Relaxed structures: Pm-3n V3Ge(100) on P4/mmm Ba2Nb5O9(001)

4 cells of V3Ge(100) on 5 of Ba2Nb5O9(001), with [001] along [120]; the film is strained by −1.5% and −1.5% in the plane and +1.3% along its normal. The learned potential PET-MAD placed the film on the substrate, for up to three pairs of terminations. DFT then relaxed up to 6 Å on each side of the interface, with the rest of the substrate held and the rest of the film rigid, and the same atoms of each slab alone.

The interface (10 Ba, 20 Ge, 25 Nb, 45 O and 60 V atoms), relaxed in r2SCAN+rVV10:
160
Lattice="4.1681 8.3361 0 -8.3361 4.1681 0 0 0 35.84" pbc="T T F"
O -2.09 2.077 6.647
O -6.258 6.245 6.647
O -2.09 6.245 6.647
O 2.078 6.245 6.647
O -2.09 10.414 6.647
Ba -8.329 4.166 6.779
Ba -4.161 4.166 6.779
Ba 0.007 4.166 6.779
Ba -4.161 8.334 6.779
Ba 0.007 8.334 6.779
Nb -2.084 2.082 8.624
O -0.001 2.082 8.608
O -6.25 4.165 8.608
O -2.082 4.165 8.608
Nb -6.252 6.25 8.624
O -4.169 6.25 8.608
Nb -2.084 6.25 8.624
O -0.001 6.25 8.608
Nb 2.084 6.25 8.624
O -6.25 8.332 8.608
O -2.082 8.332 8.608
O 2.086 8.332 8.608
O -4.169 10.418 8.608
Nb -2.084 10.418 8.624
O -0.001 10.418 8.608
O -2.086 2.081 10.598
O -6.254 6.249 10.598
O -2.086 6.249 10.598
O 2.082 6.249 10.598
O -2.086 10.417 10.598
Ba -8.335 4.167 10.748
Ba -4.167 4.167 10.748
Ba 0.001 4.167 10.748
Ba -4.167 8.335 10.748
Ba 0.001 8.335 10.748
O -4.171 2.097 12.601
O -0.003 2.084 12.605
O -2.077 4.174 12.603
O 2.075 4.167 12.578
O -4.167 6.244 12.618
O -2.083 8.331 12.621
O 2.082 8.33 12.627
O -4.17 10.418 12.622
O -6.262 4.164 12.689
O -0.002 6.266 12.667
Nb -2.08 2.084 12.769
Nb -6.258 6.245 12.772
Nb -2.077 6.25 12.777
Nb 2.078 6.249 12.776
Nb -2.09 10.413 12.786
Nb -0.026 2.076 14.723
Nb -2.086 4.196 14.72
O -0.006 4.168 14.717
Nb 2.074 4.163 14.695
Nb -4.183 6.247 14.732
Nb -2.072 8.335 14.747
Nb 2.081 8.323 14.743
Nb -4.152 10.412 14.744
Nb 0 10.418 14.699
Nb -6.263 4.183 14.813
O -4.17 4.169 14.801
Nb 0.01 6.246 14.811
O -4.169 8.32 14.756
O 0.004 8.337 14.809
O 4.16 8.327 14.816
O 1.975 4.103 16.735
O -4.141 2.176 16.808
O -0.064 2.258 16.778
O -1.872 4.152 16.78
O -4.199 6.203 16.796
O -2.161 8.325 16.798
O 2.1 8.273 16.802
O -4.129 10.226 16.791
Nb -1.956 10.494 16.849
Nb -6.352 6.25 16.94
O 0.013 6.271 16.947
Nb -2.156 2.055 16.996
O -6.394 4.162 17.014
Nb 2.126 6.098 17.004
Nb -2.061 6.216 17.122
V -0.375 3.66 18.243
V -3.384 9.047 18.252
V -4.291 6.074 18.681
V 1.949 8.157 18.661
V -6.401 4.171 19.133
V -0.116 6.3 19.1
Ge -2.361 4.701 19.649
V -4.476 3.171 19.699
Ge -6.57 6.79 19.652
Ge -0.259 8.843 19.705
Ge -4.493 10.988 19.72
V -0.231 1.034 19.843
V -2.289 2.103 19.771
V 1.718 5.321 19.806
V -2.319 7.229 19.905
V -4.589 8.33 19.986
V -2.382 9.895 20.584
V -0.271 3.71 20.716
V -4.434 5.721 20.922
V 1.827 7.831 20.961
Ge -5.507 3.645 22.047
V -1.822 5.75 22.026
Ge -1.302 1.629 22.123
V -2.88 3.699 22.071
V -7.042 5.78 22.064
Ge 0.772 5.759 22.13
V -6.023 7.835 22.102
V -0.77 7.881 22.094
V -4.932 9.939 22.107
V 0.239 9.93 22.062
V -3.926 12.019 22.066
Ge -3.368 7.856 22.162
V -0.241 3.687 23.246
V -4.439 5.737 23.244
V -2.325 9.93 23.21
V 1.838 7.856 23.276
V -0.264 1.081 24.466
V -2.325 2.111 24.465
V -4.432 3.165 24.466
V -6.493 4.195 24.465
Ge -2.337 4.723 24.466
V 1.82 5.249 24.466
V -0.241 6.279 24.465
Ge -6.505 6.807 24.466
V -2.348 7.333 24.466
V -4.409 8.363 24.465
Ge -0.253 8.891 24.466
Ge -4.421 10.975 24.466
V -0.253 3.679 25.672
V -4.421 5.763 25.672
V 1.831 7.847 25.672
V -2.337 9.931 25.672
Ge -1.296 1.595 26.777
Ge -5.464 3.679 26.777
V -2.856 3.686 26.838
V -7.024 5.77 26.838
V -1.819 5.759 26.843
Ge 0.788 5.763 26.777
V -5.987 7.843 26.843
Ge -3.38 7.847 26.777
V -0.772 7.854 26.838
V -4.94 9.938 26.838
V 0.265 9.927 26.843
V -3.903 12.011 26.843
V -0.258 3.681 28.13
V -4.426 5.765 28.13
V 1.826 7.849 28.13
V -2.342 9.933 28.13
V -0.386 1.138 29.129
V -2.208 2.049 29.127
V -4.554 3.222 29.129
V -6.377 4.133 29.127
V 1.698 5.306 29.129
V -0.124 6.217 29.127
V -2.47 7.39 29.129
V -4.292 8.301 29.127
Ge -2.344 4.723 29.199
Ge -6.512 6.807 29.199
Ge -0.26 8.891 29.199
Ge -4.428 10.975 29.199

The strained slab of Pm-3n V3Ge(100) alone (20 Ge and 60 V atoms), relaxed in r2SCAN+rVV10:
80
Lattice="4.1681 8.3361 0 -8.3361 4.1681 0 0 0 24" pbc="T T F"
V -4.045 6.509 6.646
V -2.664 9.269 6.645
V -0.542 3.092 6.657
V 2.168 8.512 6.659
Ge -2.316 4.766 7.672
Ge -6.476 6.846 7.672
Ge -0.233 8.933 7.673
Ge -4.392 11.013 7.673
V 1.74 5.343 7.836
V -0.113 6.269 7.837
V -4.499 3.252 7.867
V -6.378 4.191 7.868
V -0.193 1.099 7.968
V -2.349 2.176 7.968
V -2.265 7.345 7.987
V -4.444 8.434 7.987
V -0.219 3.74 8.877
V -4.408 5.782 8.877
V 1.847 7.873 8.878
V -2.3 9.998 8.877
Ge -1.27 1.638 10.244
Ge -5.438 3.722 10.238
V -2.821 3.748 10.165
V -6.988 5.831 10.165
V -1.803 5.776 10.168
Ge 0.814 5.806 10.231
V -5.976 7.862 10.168
Ge -3.354 7.891 10.249
V -0.732 7.917 10.167
V 0.279 9.949 10.165
V -4.905 10.004 10.166
V -3.887 12.032 10.166
V -0.231 3.718 11.363
V -4.394 5.812 11.366
V 1.858 7.895 11.363
V -2.315 9.969 11.367
V -0.24 1.123 12.568
V -2.301 2.153 12.567
V -4.408 3.207 12.568
V -6.469 4.237 12.567
Ge -2.312 4.765 12.568
V 1.844 5.291 12.568
V -0.217 6.321 12.567
Ge -6.48 6.849 12.568
V -2.324 7.375 12.568
V -4.385 8.405 12.567
Ge -0.228 8.933 12.568
Ge -4.396 11.017 12.568
V -0.228 3.721 13.773
V -4.396 5.805 13.773
V 1.856 7.889 13.773
V -2.312 9.973 13.773
Ge -1.272 1.637 14.879
Ge -5.44 3.721 14.879
V -2.832 3.728 14.94
V -7 5.812 14.94
V -1.794 5.801 14.945
Ge 0.812 5.805 14.879
V -5.962 7.885 14.945
Ge -3.356 7.889 14.879
V -0.748 7.896 14.94
V -4.916 9.98 14.94
V 0.29 9.969 14.945
V -3.878 12.053 14.945
V -0.233 3.723 16.232
V -4.401 5.807 16.232
V 1.851 7.891 16.232
V -2.317 9.975 16.232
V -0.362 1.18 17.231
V -2.184 2.091 17.229
V -4.53 3.264 17.231
V -6.352 4.175 17.229
V 1.722 5.348 17.231
V -0.1 6.259 17.229
V -2.446 7.432 17.231
V -4.268 8.343 17.229
Ge -2.319 4.765 17.301
Ge -6.487 6.849 17.301
Ge -0.235 8.934 17.301
Ge -4.403 11.018 17.301

The interface (10 Ba, 20 Ge, 25 Nb, 45 O and 60 V atoms), relaxed in r2SCAN+rVV10:
160
Lattice="4.1681 8.3361 0 -8.3361 4.1681 0 0 0 38.4" pbc="T T F"
O -2.09 2.077 7.681
O -6.258 6.245 7.681
O -2.09 6.245 7.681
O 2.078 6.245 7.681
O -2.09 10.414 7.681
Ba -8.329 4.166 7.812
Ba -4.161 4.166 7.812
Ba 0.007 4.166 7.812
Ba -4.161 8.334 7.812
Ba 0.007 8.334 7.812
O -0.001 2.082 9.642
O -6.25 4.165 9.642
O -2.082 4.165 9.642
O -4.169 6.25 9.642
O -0.001 6.25 9.642
O -6.25 8.332 9.642
O -2.082 8.332 9.642
O 2.086 8.332 9.642
O -4.169 10.418 9.642
O -0.001 10.418 9.642
Nb -2.084 2.082 9.658
Nb -6.252 6.25 9.658
Nb -2.084 6.25 9.658
Nb 2.084 6.25 9.658
Nb -2.084 10.418 9.658
O -2.086 2.081 11.632
O -6.254 6.249 11.632
O -2.086 6.249 11.632
O 2.082 6.249 11.632
O -2.086 10.417 11.632
Ba -8.335 4.167 11.781
Ba -4.167 4.167 11.781
Ba 0.001 4.167 11.781
Ba -4.167 8.335 11.781
Ba 0.001 8.335 11.781
O -6.252 4.166 13.597
O -2.091 4.16 13.644
O -4.168 6.266 13.592
O -0.001 6.25 13.638
O 2.09 8.341 13.644
O -4.17 10.403 13.592
O -0.008 2.097 13.711
O 2.062 4.167 13.706
O -2.063 8.333 13.706
O 0.006 10.404 13.711
Nb -2.085 2.082 13.819
Nb -2.074 6.247 13.807
Nb -6.259 6.262 13.801
Nb 2.072 6.253 13.807
Nb -2.079 10.406 13.801
Nb -6.253 4.166 15.713
Nb -4.17 6.247 15.716
Nb -4.167 10.421 15.716
O -0.002 0.009 15.755
Nb -2.082 4.136 15.769
O -4.168 4.155 15.756
Nb -0.001 6.25 15.778
Nb -6.255 8.319 15.841
O -4.169 8.334 15.789
Nb -2.083 8.35 15.841
Nb 2.081 8.365 15.769
Nb 0.017 2.082 15.853
O -0.006 4.16 15.856
O 0.004 8.34 15.856
Nb -0.018 10.419 15.853
O -6.252 4.166 17.734
O -4.115 6.245 17.705
O -4.222 10.424 17.705
O -2.256 4.095 17.826
O -0.001 6.251 17.781
O 2.253 8.405 17.825
Nb -6.15 6.198 17.894
Nb -2.187 10.47 17.894
O 0.037 2.038 17.999
O -4.206 2.126 17.998
O 2.011 4.196 17.976
Nb -2.051 6.158 18.012
Nb 2.05 6.342 18.013
O -2.013 8.304 17.976
Nb -2.085 2.082 18.293
V 0.4 2.081 19.99
V 1.719 4.192 19.952
V -1.72 8.309 19.952
V -0.401 10.42 19.99
V -3.584 4.229 20.084
V 3.584 8.272 20.086
Ge -0.96 4.198 20.284
Ge -5.181 6.278 20.346
Ge 0.96 8.303 20.284
Ge -3.155 10.391 20.346
V -2.589 6.204 20.461
V 2.589 6.296 20.461
V -2.084 2.082 21.117
V -6.253 4.167 21.109
V 0 6.25 21.213
V -4.168 8.334 21.322
Ge -0.003 1.029 22.448
Ge -4.165 3.135 22.447
V -0.018 3.618 22.57
V -2.056 4.666 22.56
Ge 2.059 5.165 22.61
V -4.187 5.725 22.605
V -6.26 6.735 22.577
Ge -2.059 7.335 22.61
V 2.056 7.834 22.56
V 0.018 8.883 22.57
V -2.077 9.934 22.577
V -4.149 10.944 22.604
V -2.084 2.082 23.67
V -6.252 4.166 23.675
V 0 6.25 23.711
V -4.168 8.334 23.729
V 0.515 2.068 24.895
V -3.65 4.159 24.898
Ge -1.042 4.162 24.94
V 1.558 4.162 24.924
Ge -5.215 6.246 24.948
V -2.605 6.246 24.944
V 2.605 6.255 24.945
V -1.558 8.339 24.924
Ge 1.042 8.338 24.94
V 3.65 8.342 24.898
Ge -3.122 10.423 24.948
V -0.515 10.433 24.895
V -2.085 2.082 26.107
V -6.253 4.166 26.107
V -0.001 6.25 26.107
V -4.169 8.334 26.107
Ge 0 1.043 27.257
Ge -4.168 3.127 27.257
V -0.013 3.654 27.317
V -2.071 4.684 27.316
Ge 2.084 5.211 27.257
V -4.181 5.738 27.317
V -6.239 6.768 27.316
Ge -2.084 7.296 27.257
V 2.071 7.822 27.317
V 0.013 8.852 27.316
V -2.097 9.906 27.317
V -4.155 10.936 27.316
V -2.085 2.084 28.6
V -6.253 4.168 28.6
V -0.001 6.252 28.6
V -4.169 8.336 28.6
V 0.483 2.014 29.63
V -3.685 4.098 29.63
V 1.593 4.237 29.616
V 2.567 6.182 29.63
V -2.575 6.321 29.616
V -1.601 8.266 29.63
V 3.677 8.405 29.616
V -0.491 10.489 29.616
Ge -1.046 4.168 29.786
Ge -5.214 6.252 29.786
Ge 1.038 8.336 29.786
Ge -3.13 10.42 29.786
V -2.096 2.088 30.783
V -6.264 4.172 30.783
V -0.012 6.256 30.783
V -4.18 8.34 30.783

The strained slab of Pm-3n V3Ge(100) alone (20 Ge and 60 V atoms), relaxed in r2SCAN+rVV10:
80
Lattice="4.1681 8.3361 0 -8.3361 4.1681 0 0 0 24" pbc="T T F"
Ge -1.034 4.157 6.632
Ge -5.202 6.24 6.631
Ge 1.05 8.324 6.631
Ge -3.118 10.408 6.632
V 0.494 2.003 6.796
V -3.675 4.085 6.795
V 1.607 4.229 6.795
V 2.576 6.168 6.794
V -2.562 6.311 6.795
V -1.591 8.254 6.795
V 3.689 8.393 6.796
V -0.478 10.48 6.795
V -2.077 2.072 7.716
V -6.246 4.157 7.716
V 0.006 6.241 7.717
V -4.161 8.325 7.717
V -0.013 3.646 9.043
V -2.059 4.669 9.038
V -4.181 5.73 9.043
V -6.227 6.753 9.038
V 2.071 7.814 9.043
V 0.025 8.837 9.038
V -2.097 9.898 9.043
V -4.144 10.921 9.038
Ge 0.006 1.032 9.113
Ge -4.162 3.116 9.114
Ge 2.09 5.199 9.114
Ge -2.078 7.284 9.113
V -2.078 2.074 10.246
V -6.246 4.158 10.246
V 0.006 6.242 10.246
V -4.162 8.326 10.246
V 0.524 2.069 11.428
V -3.644 4.153 11.429
Ge -1.037 4.158 11.43
V 1.571 4.163 11.428
Ge -5.205 6.242 11.43
V -2.597 6.247 11.428
V 2.608 6.237 11.429
V -1.56 8.321 11.428
Ge 1.047 8.326 11.43
V 3.655 8.331 11.428
Ge -3.121 10.41 11.43
V -0.513 10.415 11.428
V -2.079 2.073 12.615
V -6.247 4.157 12.615
V 0.005 6.241 12.615
V -4.163 8.325 12.615
Ge 0.006 1.034 13.765
Ge -4.162 3.118 13.765
V -0.006 3.644 13.825
V -2.065 4.675 13.824
Ge 2.09 5.202 13.765
V -4.174 5.729 13.825
V -6.233 6.759 13.824
Ge -2.078 7.286 13.765
V 2.078 7.813 13.825
V 0.019 8.843 13.824
V -2.09 9.897 13.825
V -4.149 10.927 13.824
V -2.079 2.075 15.108
V -6.247 4.159 15.108
V 0.005 6.243 15.108
V -4.163 8.327 15.108
V 0.489 2.005 16.139
V -3.679 4.089 16.139
V 1.599 4.228 16.125
V 2.573 6.173 16.139
V -2.569 6.312 16.125
V -1.595 8.257 16.139
V 3.683 8.396 16.125
V -0.485 10.48 16.125
Ge -1.04 4.159 16.294
Ge -5.208 6.243 16.294
Ge 1.044 8.327 16.294
Ge -3.124 10.411 16.294
V -2.09 2.079 17.292
V -6.258 4.163 17.292
V -0.006 6.247 17.292
V -4.174 8.331 17.292

The interface (10 Ba, 20 Ge, 25 Nb, 45 O and 60 V atoms), relaxed in r2SCAN+rVV10:
160
Lattice="4.1681 8.3361 0 -8.3361 4.1681 0 0 0 36" pbc="T T F"
O -4.167 2.089 6.535
O 0.001 2.089 6.535
O -6.254 4.17 6.532
O -2.086 4.17 6.532
O 2.082 4.17 6.532
O -4.167 6.257 6.535
O 0.001 6.257 6.535
O -2.086 8.338 6.532
O 2.082 8.338 6.532
O -4.167 10.425 6.535
Nb -2.077 2.091 6.649
Nb -6.245 6.259 6.649
Nb -2.078 6.259 6.649
Nb 2.091 6.259 6.649
Nb -2.078 10.427 6.649
Nb -4.167 2.083 8.589
Nb 0.001 2.083 8.589
Nb -6.249 4.161 8.59
Nb -2.081 4.161 8.59
Nb -4.167 6.251 8.589
Nb 0.001 6.251 8.589
Nb -6.249 8.329 8.59
Nb -2.081 8.329 8.59
Nb 2.087 8.329 8.59
Nb -4.167 10.419 8.589
O -8.334 4.167 8.696
O -4.166 4.167 8.696
O 0.002 4.167 8.696
O -4.166 8.335 8.696
O 0.002 8.335 8.696
Nb -2.082 2.085 10.648
Nb -6.25 6.253 10.648
Nb -2.082 6.253 10.648
Nb 2.086 6.253 10.648
Nb -2.082 10.421 10.648
O -4.168 2.084 10.76
O 0 2.084 10.76
O -6.252 4.168 10.76
O -2.084 4.168 10.76
O 2.084 4.168 10.76
O -4.168 6.252 10.76
O 0 6.252 10.76
O -2.084 8.336 10.76
O 2.084 8.336 10.76
O -4.168 10.42 10.76
Ba 0.003 0.005 12.665
O -2.083 2.086 12.72
Ba -4.168 4.163 12.665
Ba -0.011 4.172 12.66
Ba -4.167 8.336 12.657
Ba 0.013 8.332 12.66
O 2.107 6.242 12.779
O -6.246 6.26 12.788
O -2.104 6.265 12.779
O -2.087 10.414 12.788
Nb -2.083 2.084 14.726
O 0.002 2.099 14.68
O -2.105 4.18 14.69
Nb -6.276 6.28 14.741
Nb -2.116 6.252 14.737
Nb 2.119 6.252 14.737
O 2.108 8.326 14.691
Nb -2.057 10.393 14.74
O 0.001 10.405 14.679
O -6.25 4.168 14.807
O 2.08 4.19 14.768
O -4.206 6.271 14.78
O 0.002 6.252 14.775
O -2.077 8.315 14.768
O -4.126 10.401 14.78
O -2.084 2.086 16.59
Ba -4.21 4.091 16.69
Ba -8.29 4.244 16.69
Ba -0.121 4.263 16.67
Ba 0.125 8.24 16.672
Ba -4.166 8.335 16.686
O -2.216 6.129 16.787
O -6.473 6.381 16.808
O 2.22 6.375 16.787
O -1.86 10.291 16.808
V -2.544 5.858 18.689
V 2.548 6.64 18.69
V -6.963 6.708 18.659
V -1.37 9.962 18.657
Ge -0.984 4.116 19.915
Ge 0.99 8.379 19.917
V -1.011 1.522 20.023
V -3.152 2.637 20.021
Ge -4.997 6.18 19.973
Ge -3.335 10.483 19.972
V -5.205 3.568 20.081
V -7.296 4.76 20.08
V 1.062 5.691 20.091
V -1.057 6.803 20.091
V -3.047 7.887 20.089
V -5.283 8.776 20.089
V 1.094 3.034 21.094
V -3.035 5.181 21.14
V 3.04 7.314 21.14
V -1.089 9.461 21.093
V -1.529 3.13 22.328
V 1.534 9.364 22.329
Ge -0.014 1.02 22.402
Ge -4.149 3.137 22.402
V -5.729 5.227 22.367
V -0.551 5.194 22.37
Ge 2.083 5.182 22.417
V -4.676 7.263 22.37
Ge -2.077 7.312 22.416
V 0.557 7.3 22.37
V -3.655 9.399 22.37
V -2.601 11.435 22.367
V 1.038 3.094 23.545
V -3.107 5.217 23.549
V 3.112 7.277 23.549
V -1.034 9.401 23.545
V -1.028 1.552 24.758
V -3.135 2.606 24.758
V -5.196 3.636 24.758
Ge -1.04 4.164 24.758
V -7.303 4.69 24.758
V 1.056 5.72 24.758
Ge -5.208 6.248 24.758
V -1.051 6.774 24.758
V -3.112 7.804 24.758
Ge 1.044 8.332 24.758
V -5.219 8.858 24.758
Ge -3.124 10.416 24.758
V 1.044 3.12 25.964
V -3.124 5.204 25.964
V 3.128 7.288 25.964
V -1.04 9.372 25.964
Ge 0.001 1.036 27.069
Ge -4.167 3.12 27.069
V -1.559 3.127 27.131
V -5.727 5.211 27.131
V -0.522 5.2 27.136
Ge 2.085 5.204 27.069
V -4.689 7.284 27.136
Ge -2.083 7.288 27.069
V 0.525 7.295 27.131
V -3.643 9.379 27.131
V 1.563 9.368 27.136
V -2.605 11.452 27.136
V 1.04 3.122 28.422
V -3.128 5.206 28.422
V 3.124 7.29 28.422
V -1.044 9.374 28.422
V -0.911 1.49 29.42
V -3.257 2.663 29.421
V -5.079 3.574 29.42
V -7.425 4.747 29.421
V 1.173 5.658 29.42
V -1.173 6.831 29.421
V -2.995 7.742 29.42
V -5.341 8.915 29.421
Ge -1.046 4.164 29.491
Ge -5.215 6.248 29.491
Ge 1.037 8.332 29.491
Ge -3.131 10.416 29.491
